Relaxed point defects in BaNb4O11 (P6322)

Each is one defect in a periodic cell, named by the atoms that it adds and removes. Nearby atoms may have rearranged, and its site needn't be the most stable one. Unless it was free, the lattice is the bulk crystal's, which may come from another functional.

O in place of one Nb atom (Ba6Nb23O67, charge -6, atomic moments summing to 0.8 μB), loosely relaxed in r2SCAN:
96
Lattice="9.5031 5.4866 0 0 10.9732 0 0 0 12.4578" pbc="T T T"
O 8.555 7 -0.001
Nb 4.139 10.876 -0.001
O 1.432 11.037 0.039
O 4.838 5.319 0.083
Nb 0.991 9.189 0.064
O 2.388 3.818 0.198
O 3.108 9.092 0.267
O 0 3.747 0.359
O 6.389 14.587 0.416
O 2.48 6.773 0.954
O 4.805 7.429 1.783
O 4.146 2.989 1.913
O 0.498 5.829 1.894
O 7.011 5.835 1.908
O 0.775 8.762 1.911
O 3.866 11.248 1.86
O 7.857 13.002 1.9
O 1.531 1.822 1.982
O 7.195 8.707 1.958
Nb 6.371 7.387 3.024
Ba 3.132 8.991 2.984
Nb 3.062 1.814 3.07
Ba 6.292 3.667 3.123
Ba 9.486 9.088 3.07
Nb 9.406 12.663 3.096
O 2.304 3.132 4.201
O 7.904 7.367 4.199
O 8.696 11.344 4.222
O 5.576 5.833 4.31
O 1.503 7.445 4.256
O 5.347 8.561 4.271
O 2.55 11.26 4.256
O 4.797 12.865 4.324
O 8.521 14.111 4.326
O 3.12 9.098 5.714
O 9.47 9.117 5.73
O 6.305 14.599 5.846
O 0.907 1.434 6.147
O 3.77 4.261 6.121
Nb 5.233 5.433 6.144
O 8.116 5.504 6.109
O 1.397 5.533 6.184
O 3.875 6.92 6.218
Nb 1.884 7.505 6.206
Nb 5.131 8.846 6.207
O 7.101 9.402 6.207
O 0.858 9.559 6.2
O 4.638 10.852 6.232
Nb 2.365 10.989 6.177
O 7.006 12.058 6.156
Nb 5.283 12.775 6.166
Nb 8.395 14.635 6.17
Nb 1.929 3.457 6.307
Nb 8.336 7.506 6.287
Nb 8.633 10.883 6.347
O 6.276 7.185 6.608
O 3.233 12.801 6.613
O 9.381 12.834 6.63
O 8.586 7.553 8.048
O 1.736 3.635 8.061
O 5.619 5.073 8.096
O 2.172 7.855 8.105
O 4.682 8.921 8.104
O 2.484 10.589 8.105
O 8.602 10.644 8.101
O 5.421 13.29 8.114
O 7.931 14.507 8.122
Ba 3.07 1.88 9.303
Ba 6.385 7.354 9.304
Nb 6.328 14.626 9.269
Nb 3.098 9.165 9.383
Ba 9.502 12.67 9.359
O 4.741 3.468 10.505
O 6.903 5.113 10.5
O 4.089 7.911 10.525
O 1.531 9.021 10.515
O 7.68 9.149 10.529
O 3.83 10.611 10.463
O 7.274 13.344 10.511
O 0.882 2.123 10.551
O 0.705 5.156 10.679
O 2.843 5.848 11.224
O 6.2 7.327 12.004
O 3.183 12.694 11.977
O 0.103 7.349 12.083
Nb 1.106 2.063 12.308
Nb 7.512 8.972 12.285
O 8.653 15.238 12.32
Nb 4.418 3.285 12.426
Nb 1.259 5.455 12.436
Nb 7.1 5.548 12.439
Nb 4.049 7.175 12.372
O 5.512 12.438 12.396
Nb 7.557 12.865 12.42
O 5.619 9.762 12.452
O 7.767 11.031 12.45

Ba in place of one O atom (Ba7Nb24O65, charge +2), loosely relaxed in r2SCAN:
96
Lattice="9.5031 5.4866 0 0 10.9732 0 0 0 12.4578" pbc="T T T"
Nb 1.225 2.16 0.012
Nb 4.378 3.574 0.042
O 2.374 4.065 0.006
O 4.584 5.497 0.027
Nb 7.468 5.516 0.034
O 2.376 6.886 0.028
Nb 4.347 7.478 0.034
Nb 1.167 8.786 0.008
Nb 7.379 9.083 0.007
O 5.439 9.469 0.009
Nb 4.07 11.007 0.021
O 7.656 10.972 0.011
O 5.517 12.451 0.021
Nb 7.412 12.938 0.02
Nb 0.998 5.469 0.065
O 6.414 3.735 0.431
O 3.086 9.203 0.414
O 9.476 9.175 0.432
O 1.607 1.875 1.892
O 4.093 3.171 1.938
O 0.688 5.843 1.934
O 7.076 5.895 1.92
O 4.741 7.455 1.945
O 7.256 8.609 1.909
O 3.852 11.377 1.935
O 7.949 12.95 1.912
O 0.925 8.596 1.953
Nb 3.202 1.85 3.119
Ba 0.02 3.601 3.123
Nb 0.009 7.312 3.137
Nb 6.345 7.309 3.107
Ba 3.164 9.169 3.13
Ba 6.381 14.65 3.127
O 2.269 3.116 4.34
O 5.701 5.88 4.345
O 7.916 7.45 4.338
O 5.43 8.619 4.325
O 8.866 11.327 4.327
O 2.516 11.38 4.342
O 4.788 12.949 4.324
O 8.604 14.087 4.341
O 1.577 7.469 4.356
O 0.026 3.632 5.82
O 3.15 9.16 5.83
O 6.377 14.636 5.829
Nb 5.44 5.49 6.247
Nb 8.343 7.485 6.228
Nb 5.202 9.014 6.204
O 7.156 9.562 6.24
Nb 8.614 10.947 6.219
Nb 2.3 11.023 6.219
O 4.784 10.959 6.232
O 7.117 12.256 6.226
Nb 5.267 12.905 6.215
Nb 8.415 14.513 6.23
O 0.795 1.332 6.328
Nb 2.076 3.552 6.251
O 3.969 4.172 6.261
O 1.613 5.485 6.265
O 7.965 5.516 6.316
O 3.959 6.864 6.264
Nb 2.049 7.443 6.257
O 0.775 9.641 6.31
O 6.327 7.329 6.684
O 3.231 12.815 6.669
O 9.496 12.779 6.67
O 5.518 13.356 8.139
O 1.594 3.485 8.154
O 5.734 5.114 8.167
O 8.575 7.78 8.205
O 2.217 7.891 8.169
O 4.734 9.05 8.159
O 8.846 10.524 8.151
O 2.469 10.645 8.195
O 8.021 14.514 8.194
Ba 0.029 10.989 9.232
Nb 0.018 3.661 9.364
Ba 0.008 7.188 9.356
Ba 6.242 7.367 9.378
Nb 3.212 9.158 9.351
Ba 3.309 12.873 9.352
Nb 6.361 14.641 9.362
O 0.945 2.232 10.47
O 7.169 5.141 10.526
O 1.501 9.131 10.54
O 4.828 3.574 10.567
O 0.69 5.027 10.593
O 4.016 7.846 10.571
O 7.948 8.943 10.595
O 3.797 10.606 10.57
O 7.308 13.362 10.575
O 3.166 1.837 12.041
O 9.482 12.687 12.045
O 6.372 7.257 12.063
O 8.981 6.683 12.43
O 8.907 15.128 12.45

Ba in place of one O atom (Ba7Nb24O65, charge +4), loosely relaxed in r2SCAN:
96
Lattice="9.5031 5.4866 0 0 10.9732 0 0 0 12.4578" pbc="T T T"
Nb 1.219 2.285 0.028
Nb 4.366 3.518 0.035
O 2.348 4.049 -0.001
O 4.57 5.461 0.045
Nb 7.441 5.54 0.03
Nb 0.928 5.554 0.043
O 2.368 6.874 0.032
O 8.751 7.1 0.041
Nb 4.306 7.384 0.049
Nb 1.144 8.855 0.018
Nb 7.519 8.915 0.023
O 5.576 9.546 0.008
Nb 4.244 10.914 0.012
O 5.502 12.429 0.022
Nb 7.402 12.797 0.025
O 3.04 9.269 0.389
O 6.497 14.709 0.372
O 0.017 3.799 0.505
O 1.559 1.797 1.835
O 4.094 3.108 1.9
O 0.675 5.886 1.924
O 7.029 5.902 1.892
O 4.743 7.506 1.906
O 0.899 8.601 1.929
O 7.255 8.617 1.941
O 3.846 11.337 1.888
O 7.944 12.967 1.884
Ba 0.035 3.615 3.145
Ba 6.357 3.685 3.111
Nb 6.341 7.322 3.142
Ba 3.144 9.134 3.138
Nb 3.202 12.759 3.134
Nb 9.501 12.799 3.161
O 2.268 3.065 4.317
O 5.701 5.881 4.35
O 7.919 7.439 4.328
O 5.411 8.609 4.33
O 2.51 11.342 4.329
O 8.842 11.338 4.322
O 4.769 12.917 4.298
O 8.597 14.113 4.328
O 1.563 7.457 4.359
O 0.015 3.621 5.82
O 3.149 9.139 5.84
O 6.372 14.628 5.813
Nb 2.066 3.51 6.247
Nb 8.333 7.467 6.225
Nb 5.211 9.044 6.215
O 7.149 9.576 6.233
Nb 8.609 10.949 6.223
Nb 2.293 10.993 6.225
O 4.794 10.968 6.226
O 7.124 12.291 6.233
Nb 5.25 12.932 6.219
Nb 8.409 14.483 6.222
O 0.797 1.327 6.328
O 3.984 4.103 6.251
O 1.607 5.45 6.25
Nb 5.448 5.472 6.26
O 7.947 5.503 6.335
O 3.939 6.795 6.273
Nb 2.071 7.397 6.259
O 0.755 9.651 6.342
O 0.006 7.284 6.669
O 6.317 7.328 6.678
O 3.221 12.783 6.669
O 1.585 3.464 8.155
O 5.731 5.089 8.183
O 8.57 7.784 8.198
O 2.242 7.875 8.181
O 4.733 9.043 8.161
O 8.847 10.521 8.151
O 2.487 10.634 8.201
O 5.505 13.337 8.153
O 7.996 14.488 8.198
Ba 0.017 10.971 9.141
Nb 0.004 3.651 9.346
Ba 0.014 7.196 9.34
Nb 3.207 9.144 9.342
Ba 6.235 7.353 9.364
Ba 3.28 12.865 9.358
Nb 6.368 14.603 9.358
O 0.897 2.192 10.504
O 1.513 9.149 10.538
O 4.823 3.524 10.592
O 0.668 5.042 10.611
O 7.188 5.126 10.557
O 4.039 7.883 10.616
O 7.936 8.967 10.569
O 3.815 10.613 10.605
O 7.315 13.349 10.602
O 9.479 12.817 12.048
O 6.345 7.231 12.064
O 3.103 12.728 12.071
O 7.797 10.929 12.449
O 9.231 15.611 12.439

Ba in place of one O atom (Ba7Nb24O65, charge +3, atomic moments summing to 0.8 μB), loosely relaxed in r2SCAN:
96
Lattice="9.5031 5.4866 0 0 10.9732 0 0 0 12.4578" pbc="T T T"
Nb 1.205 2.254 0.019
Nb 4.366 3.586 0.042
Nb 0.946 5.537 0.046
O 4.555 5.486 0.049
Nb 7.463 5.501 0.032
O 2.369 6.9 0.015
O 8.782 7.016 0.02
Nb 4.338 7.475 0.041
Nb 1.187 8.826 0.011
Nb 7.461 8.925 0.017
O 5.512 9.46 0.006
O 7.766 10.916 0.002
Nb 4.14 10.966 0.01
O 5.518 12.382 0.042
Nb 7.391 12.797 0.026
O 9.119 15.457 0
O 3.097 9.204 0.413
O 6.466 14.688 0.387
O 9.5 9.261 0.481
O 1.57 1.847 1.863
O 4.09 3.134 1.914
O 0.695 5.883 1.929
O 7.048 5.881 1.905
O 4.742 7.458 1.936
O 0.925 8.618 1.94
O 7.257 8.591 1.935
O 3.812 11.35 1.91
O 7.958 12.96 1.891
Ba 0.014 3.627 3.138
Nb 0.014 7.329 3.142
Nb 6.338 7.291 3.125
Ba 3.172 9.149 3.144
Nb 3.187 12.789 3.118
Ba 6.368 14.634 3.112
O 2.255 3.082 4.327
O 7.922 7.436 4.334
O 5.425 8.602 4.336
O 2.51 11.357 4.338
O 8.861 11.352 4.323
O 4.766 12.935 4.309
O 8.611 14.116 4.331
O 5.708 5.866 4.351
O 1.58 7.466 4.362
O 0.014 3.634 5.819
O 3.155 9.145 5.846
O 6.379 14.63 5.813
Nb 8.326 7.484 6.22
Nb 5.224 9.061 6.206
O 7.162 9.578 6.232
Nb 2.28 11 6.218
O 4.817 10.978 6.22
Nb 8.62 10.969 6.219
O 7.137 12.304 6.23
Nb 5.244 12.941 6.212
Nb 8.41 14.489 6.225
O 0.794 1.35 6.33
Nb 2.062 3.508 6.251
O 3.993 4.092 6.256
O 1.608 5.45 6.256
Nb 5.46 5.468 6.266
O 7.932 5.511 6.341
O 3.939 6.777 6.27
Nb 2.086 7.391 6.254
O 0.743 9.68 6.338
O 0.02 7.297 6.668
O 6.312 7.334 6.678
O 3.22 12.783 6.673
O 8.849 10.534 8.149
O 1.585 3.47 8.158
O 5.73 5.088 8.182
O 8.565 7.791 8.2
O 2.238 7.884 8.171
O 4.745 9.051 8.155
O 2.482 10.642 8.194
O 5.51 13.342 8.15
O 8.006 14.492 8.198
Ba 0.017 10.982 9.15
Ba 0.021 7.208 9.347
Nb 9.502 9.146 9.35
Nb 3.219 9.151 9.334
Ba 6.235 7.347 9.366
Ba 3.29 12.869 9.364
Nb 6.373 14.601 9.369
O 0.91 2.211 10.489
O 7.191 5.119 10.539
O 1.515 9.16 10.542
O 4.831 3.541 10.59
O 0.661 5.044 10.602
O 4.022 7.858 10.581
O 7.936 8.951 10.573
O 3.808 10.606 10.583
O 7.306 13.332 10.597
O 6.339 7.211 12.049
O 9.479 12.789 12.046
O 3.133 1.814 12.064
O 2.344 4.071 12.452

Nb in place of one O atom (Ba6Nb25O65, charge +1), loosely relaxed in r2SCAN:
96
Lattice="9.5031 5.4866 0 0 10.9732 0 0 0 12.4578" pbc="T T T"
O 2.34 4.06 0.004
O 4.589 5.456 0.05
Nb 7.438 5.488 0.001
Nb 0.981 5.572 0.005
Nb 4.35 7.458 0.041
Nb 3.988 10.927 0.048
O 8.679 7.092 0.082
Nb 1.187 8.869 0.098
Nb 1.132 2.272 0.205
O 9.385 9.377 0.431
O 6.438 14.672 0.384
O 3.124 9.103 0.532
O 4.058 3.1 1.884
O 0.719 5.913 1.895
O 7.054 5.889 1.911
O 4.726 7.415 1.927
O 7.179 8.649 1.921
O 3.818 11.349 1.939
O 7.868 12.883 1.88
O 1.515 1.845 1.972
O 0.837 8.69 2.012
Ba 6.325 3.685 3.085
Nb 6.369 7.277 3.11
Ba 9.464 9.185 3.135
Nb 9.41 12.807 3.107
Ba 3.152 9.134 3.171
Nb 3.237 12.783 3.198
O 2.252 3.122 4.285
O 5.648 5.871 4.323
O 1.562 7.444 4.32
O 7.908 7.448 4.298
O 5.425 8.623 4.303
O 8.847 11.363 4.319
O 4.805 12.941 4.307
O 8.552 14.09 4.318
O 2.56 11.354 4.366
O 0.022 3.613 5.778
O 6.33 3.673 5.802
O 3.197 9.166 5.86
O 0.803 1.361 6.228
Nb 2.041 3.492 6.225
O 1.492 5.471 6.229
Nb 5.338 5.486 6.225
O 8.024 5.489 6.216
O 3.882 6.807 6.225
Nb 2.011 7.472 6.173
Nb 8.35 7.451 6.242
Nb 5.292 9.048 6.162
O 0.804 9.575 6.196
O 7.212 9.55 6.211
O 4.942 10.957 6.222
O 7.211 12.321 6.226
Nb 5.342 12.878 6.246
Nb 8.373 14.529 6.236
O 3.88 4.188 6.25
Nb 8.731 10.945 6.268
Nb 2.212 10.984 6.281
O 6.313 7.291 6.64
O 3.25 12.786 6.614
O 0.019 7.323 6.688
O 1.569 3.475 8.116
O 5.694 5.089 8.128
O 8.571 7.807 8.13
O 4.8 9.031 8.131
O 5.551 13.341 8.111
O 2.242 7.834 8.154
O 8.859 10.506 8.159
O 2.441 10.658 8.196
O 7.997 14.513 8.16
Ba 3.335 2.025 9.226
Nb 3.246 9.055 9.225
Ba 6.32 7.298 9.332
Nb 0.017 3.56 9.403
Nb 6.431 3.716 9.363
Ba 0.008 7.247 9.367
O 0.833 2.052 10.451
O 4.821 3.61 10.533
O 7.156 5.117 10.528
O 4.024 7.866 10.52
O 7.916 8.968 10.538
O 1.498 9.105 10.503
O 3.682 10.637 10.489
O 7.244 13.305 10.545
O 0.696 5.01 10.562
Nb 1.661 11.095 10.975
O 2.96 1.729 11.915
O 6.317 7.209 11.992
O 9.399 12.772 12.059
O 2.389 6.889 12.367
Nb 7.387 8.919 12.449
O 5.412 9.391 12.369
O 7.47 10.921 12.384
O 5.33 12.51 12.393
Nb 7.281 12.775 12.43
O 9.038 15.489 12.437
Nb 4.328 3.551 12.453

Nb in place of one O atom (Ba6Nb25O65, charge +3), loosely relaxed in r2SCAN:
96
Lattice="9.5031 5.4866 0 0 10.9732 0 0 0 12.4578" pbc="T T T"
Nb 4.402 3.57 0
O 2.406 4.097 0.015
Nb 0.95 5.431 0.011
O 4.68 5.512 0.003
Nb 7.338 5.528 0.03
Nb 4.33 7.46 0.018
Nb 3.999 11.001 0.025
Nb 1.3 2.177 0.137
Nb 1.175 8.688 0.159
O 9.457 9.152 0.395
O 6.467 14.704 0.403
O 3.106 9.168 0.453
O 1.622 1.843 1.935
O 4.168 3.109 1.888
O 0.649 5.865 1.882
O 7.081 5.937 1.874
O 4.766 7.537 1.873
O 7.231 8.653 1.858
O 3.838 11.363 1.863
O 7.909 12.952 1.875
O 0.823 8.693 2.005
Ba 0.019 3.622 3.099
Ba 6.384 3.731 3.132
Ba 3.133 9.161 3.143
Nb 9.375 12.728 3.149
Nb 6.339 7.369 3.178
Nb 3.293 12.853 3.22
O 2.32 3.157 4.277
O 5.621 5.915 4.305
O 1.56 7.412 4.31
O 7.904 7.472 4.278
O 5.419 8.658 4.311
O 8.8 11.309 4.299
O 2.587 11.392 4.318
O 4.869 12.928 4.321
O 8.568 14.056 4.359
O 0.017 3.621 5.741
O 3.151 9.162 5.801
O 6.348 3.678 5.857
O 8.141 5.554 6.133
O 0.908 1.455 6.224
O 3.797 4.331 6.214
Nb 5.281 5.478 6.216
Nb 1.935 7.515 6.171
O 0.887 9.571 6.212
Nb 2.382 11.055 6.248
O 7.094 12.077 6.236
Nb 8.464 14.665 6.231
Nb 2 3.491 6.259
O 1.446 5.491 6.265
O 3.941 6.989 6.268
Nb 8.354 7.509 6.258
Nb 5.173 8.937 6.252
O 7.176 9.458 6.255
O 4.694 10.922 6.258
Nb 8.695 10.898 6.28
Nb 5.389 12.826 6.264
O 3.299 1.904 6.641
O 6.324 7.25 6.657
O 9.435 12.807 6.657
O 5.655 5.112 8.128
O 5.587 13.341 8.13
O 1.615 3.49 8.156
O 8.592 7.733 8.152
O 2.193 7.862 8.184
O 4.687 9.074 8.187
O 8.831 10.421 8.156
O 2.462 10.674 8.178
O 8.038 14.59 8.153
Ba 3.351 1.951 9.31
Nb 6.451 3.767 9.312
Ba 6.26 7.356 9.348
Nb 3.058 9.127 9.288
Ba 9.453 12.647 9.328
Nb 0.034 3.515 9.397
O 0.919 1.985 10.371
O 7.163 5.178 10.506
O 1.31 9.038 10.468
O 7.292 13.368 10.533
O 4.88 3.588 10.563
O 0.708 4.956 10.562
O 4.021 8.007 10.583
O 7.981 8.885 10.594
O 3.03 10.74 10.726
Nb 0.772 10.947 11.055
O 9.464 12.662 12.022
O 3.217 1.892 12.061
O 6.398 7.284 12.053
O 8.942 15.172 12.199
O 9.034 6.599 12.339
O 5.438 9.595 12.272
O 2.38 6.859 12.447
O 7.72 10.978 12.42
O 5.523 12.382 12.371
Nb 7.401 12.906 12.396
Nb 7.347 9.123 12.454

Nb in place of one O atom (Ba6Nb25O65, charge +5), loosely relaxed in r2SCAN:
96
Lattice="9.5031 5.4866 0 0 10.9732 0 0 0 12.4578" pbc="T T T"
Nb 4.307 3.603 0.017
Nb 0.826 5.437 0.023
O 2.308 6.904 0.01
Nb 4.251 7.469 0.018
Nb 1.249 2.134 0.102
O 4.56 5.504 0.072
Nb 7.236 5.54 0.143
Nb 1.175 8.772 0.122
O 6.41 3.729 0.391
O 3.087 9.236 0.385
O 9.473 9.11 0.452
O 7.262 8.557 1.847
O 1.579 1.747 1.865
O 4.117 3.092 1.872
O 0.64 5.852 1.888
O 7.069 5.913 1.945
O 4.745 7.547 1.877
O 3.837 11.345 1.874
O 7.967 12.997 1.856
O 0.888 8.661 1.951
Ba 0.021 3.593 3.124
Ba 6.358 3.705 3.122
Nb 6.294 7.417 3.194
Ba 3.136 9.15 3.159
Nb 3.295 12.756 3.187
Nb 9.455 12.765 3.178
O 2.298 3.086 4.285
O 5.609 5.941 4.313
O 1.571 7.406 4.333
O 7.866 7.496 4.315
O 5.442 8.754 4.307
O 8.78 11.314 4.284
O 4.847 12.926 4.294
O 8.597 14.068 4.306
O 2.6 11.355 4.357
O 6.361 3.725 5.786
O 9.488 9.088 5.797
O 3.229 9.112 5.87
O 0.829 1.416 6.197
Nb 2.003 3.418 6.22
Nb 5.373 5.505 6.233
O 7.995 5.493 6.204
Nb 2.066 7.419 6.233
Nb 8.318 7.38 6.242
Nb 5.32 9.233 6.212
O 0.768 9.619 6.176
O 7.193 9.68 6.246
Nb 2.179 10.946 6.246
Nb 8.717 10.982 6.196
O 4.926 11.079 6.242
O 7.233 12.477 6.24
Nb 5.234 13.051 6.241
O 4.004 3.989 6.264
O 1.452 5.411 6.256
O 3.784 6.581 6.305
Nb 8.364 14.446 6.251
O 6.237 7.365 6.625
O 0.057 7.301 6.691
O 3.218 12.765 6.664
O 5.75 5.111 8.149
O 8.515 7.742 8.143
O 1.546 3.425 8.166
O 2.25 7.924 8.176
O 4.766 9.169 8.175
O 8.767 10.511 8.188
O 2.427 10.694 8.164
O 5.591 13.364 8.188
O 8.078 14.534 8.175
Nb 9.439 9.115 9.247
Nb 3.216 9.235 9.248
Ba 3.31 1.944 9.342
Ba 6.212 7.334 9.343
Nb 6.452 14.659 9.306
Ba 0.077 7.202 9.352
O 0.845 1.755 10.392
O 7.589 5.26 10.429
O 1.225 9.443 10.486
O 4.93 3.627 10.593
O 0.658 4.91 10.562
O 3.939 7.942 10.57
O 7.991 8.791 10.603
O 3.693 10.64 10.588
O 7.382 13.447 10.585
Nb 0.071 10.994 10.766
O 6.296 7.209 12.034
O 0.003 7.263 11.998
O 3.192 12.793 12.041
O 2.311 4.029 12.438
O 8.869 6.726 12.408
Nb 7.41 9.041 12.434
O 5.536 9.565 12.369
O 7.944 10.943 12.406
Nb 4.147 10.999 12.442
O 5.629 12.289 12.417
Nb 7.446 12.896 12.439
O 8.912 15.223 12.395

Nb in place of one O atom (Ba6Nb25O65, charge +7), loosely relaxed in r2SCAN:
96
Lattice="9.5031 5.4866 0 0 10.9732 0 0 0 12.4578" pbc="T T T"
Nb 4.376 3.578 0
Nb 1.086 5.456 0.016
O 4.942 5.531 0.008
Nb 7.254 5.466 0.028
Nb 4.393 7.547 0.015
Nb 7.457 9.113 0.043
O 8.689 14.934 0.022
O 2.642 4.453 0.077
O 1.712 10.89 0.05
Nb 1.103 1.751 0.362
O 0.134 3.606 0.393
O 3.185 9.148 0.474
O 6.354 14.628 0.497
O 0.76 5.857 1.916
O 7.046 5.894 1.947
O 0.919 8.622 1.947
O 7.28 8.625 1.921
O 3.829 11.447 1.935
O 7.929 12.895 1.939
O 4.022 3.205 1.95
O 4.728 7.419 1.956
O 1.452 1.775 2.154
Nb 0.062 7.307 2.981
Ba 0.036 3.704 3.135
Ba 6.355 3.68 3.135
Nb 6.287 7.293 3.05
Ba 3.16 9.165 3.122
Nb 3.313 12.878 3.138
O 7.999 7.404 4.301
O 8.858 11.368 4.35
O 8.651 14.19 4.3
O 2.253 3.095 4.438
O 5.764 5.91 4.403
O 1.518 7.498 4.406
O 5.436 8.611 4.351
O 2.452 11.383 4.352
O 4.764 12.973 4.378
O 3.134 9.16 5.83
O 0.029 3.641 5.874
O 6.409 14.656 5.866
Nb 8.269 7.582 6.076
Nb 2.469 11.02 6.128
Nb 8.633 10.967 6.144
Nb 8.391 14.463 6.076
Nb 5.174 8.971 6.213
O 7.186 9.51 6.226
O 7.069 12.188 6.172
Nb 2.067 3.504 6.292
O 3.906 4.229 6.327
Nb 5.357 5.507 6.269
O 3.97 6.931 6.284
Nb 2.02 7.397 6.255
O 4.685 10.961 6.252
Nb 5.31 12.896 6.305
O 0.79 1.335 6.402
O 1.532 5.49 6.38
O 8.099 5.549 6.389
O 0.759 9.743 6.356
O 6.357 7.341 6.706
O 3.249 12.807 6.721
O 9.394 12.829 6.686
Nb 0.048 0.04 7.971
O 5.816 5.145 8.128
O 2.15 7.981 8.121
O 5.622 13.398 8.147
O 1.546 3.35 8.249
O 4.625 9.116 8.154
O 8.675 10.471 8.214
O 1.93 10.793 8.378
O 8.408 14.975 8.375
O 8.845 7.258 8.482
Nb 9.469 9.235 9.299
Nb 6.39 3.792 9.433
Ba 6.287 7.436 9.384
Nb 3.134 9.104 9.399
Ba 9.485 12.714 9.373
Ba 3.364 12.858 9.373
O 4.82 3.67 10.522
O 0.811 4.921 10.524
O 3.996 7.842 10.526
O 1.474 9.018 10.541
O 3.737 10.618 10.547
O 7.271 13.384 10.535
O 7.09 5.206 10.556
O 8.138 8.802 10.643
O 2.943 2.006 12.008
O 9.49 12.664 12.035
O 6.406 7.372 12.071
O 8.846 6.636 12.423
O 2.367 7.013 12.441
Nb 1.163 8.876 12.413
O 5.443 9.538 12.419
Nb 3.98 11.014 12.437
O 7.674 10.983 12.438
O 5.386 12.473 12.375
Nb 7.468 12.976 12.445

Nb in place of one O atom (Ba6Nb25O65, charge +2, atomic moments summing to 0.9 μB), loosely relaxed in r2SCAN:
96
Lattice="9.5031 5.4866 0 0 10.9732 0 0 0 12.4578" pbc="T T T"
Nb 4.368 7.454 0.032
Nb 7.406 8.915 0.013
O 4.585 5.447 0.07
O 8.68 7.14 0.127
Nb 1.214 8.799 0.13
Nb 4 10.908 0.061
Nb 1.14 2.269 0.238
O 6.544 14.692 0.371
O 3.145 9.079 0.521
O 9.406 9.389 0.455
O 4.081 3.072 1.865
O 0.733 5.937 1.9
O 7.089 5.888 1.891
O 4.742 7.413 1.918
O 7.175 8.663 1.932
O 3.774 11.333 1.902
O 7.865 12.863 1.878
O 1.51 1.837 2.001
O 0.779 8.755 1.971
Ba 6.333 3.687 3.08
Nb 6.375 7.262 3.109
Ba 9.463 9.191 3.146
Nb 9.377 12.764 3.125
Ba 3.149 9.119 3.173
Nb 3.234 12.804 3.219
O 2.263 3.131 4.281
O 5.649 5.87 4.32
O 7.912 7.444 4.299
O 1.542 7.451 4.308
O 5.427 8.614 4.302
O 8.81 11.368 4.311
O 4.814 12.941 4.304
O 8.552 14.097 4.318
O 2.581 11.353 4.356
O 0.014 3.62 5.781
O 6.33 3.679 5.809
O 3.192 9.159 5.848
O 0.823 1.382 6.223
Nb 2.025 3.485 6.246
O 3.86 4.194 6.247
O 1.471 5.475 6.228
Nb 5.31 5.484 6.224
O 8.055 5.494 6.223
O 3.87 6.815 6.223
Nb 8.356 7.441 6.236
Nb 1.993 7.48 6.167
Nb 5.288 9.037 6.157
O 0.816 9.577 6.196
O 7.199 9.557 6.216
O 4.903 10.954 6.224
O 7.198 12.302 6.23
Nb 5.346 12.871 6.246
Nb 8.381 14.541 6.226
Nb 8.721 10.939 6.297
Nb 2.242 10.984 6.276
O 6.313 7.283 6.636
O 3.248 12.795 6.618
O 0.005 7.327 6.688
O 1.576 3.487 8.135
O 5.68 5.087 8.128
O 8.576 7.818 8.13
O 4.786 9.033 8.138
O 5.543 13.34 8.114
O 2.23 7.845 8.155
O 8.842 10.515 8.171
O 2.458 10.652 8.185
O 7.992 14.519 8.162
Ba 3.342 2.004 9.232
Nb 3.236 9.053 9.23
Nb 6.432 3.716 9.345
Ba 6.319 7.304 9.326
Nb 0 3.554 9.406
Ba 0.005 7.26 9.374
O 0.811 2.056 10.454
O 7.125 5.12 10.528
O 4.029 7.855 10.529
O 1.495 9.096 10.535
O 3.586 10.627 10.527
O 7.247 13.301 10.549
O 4.823 3.579 10.553
O 0.686 5.023 10.572
O 7.921 8.959 10.55
Nb 1.531 11.104 10.991
O 2.918 12.633 11.912
O 6.341 7.181 12.005
O 9.405 12.776 12.083
O 9.241 15.683 12.168
Nb 4.335 3.578 12.448
O 2.356 4.045 12.44
Nb 7.493 5.499 12.434
O 2.388 6.893 12.398
O 5.424 9.39 12.36
O 7.493 10.904 12.38
O 5.331 12.493 12.406
Nb 7.269 12.754 12.418
Nb 0.977 5.552 12.452
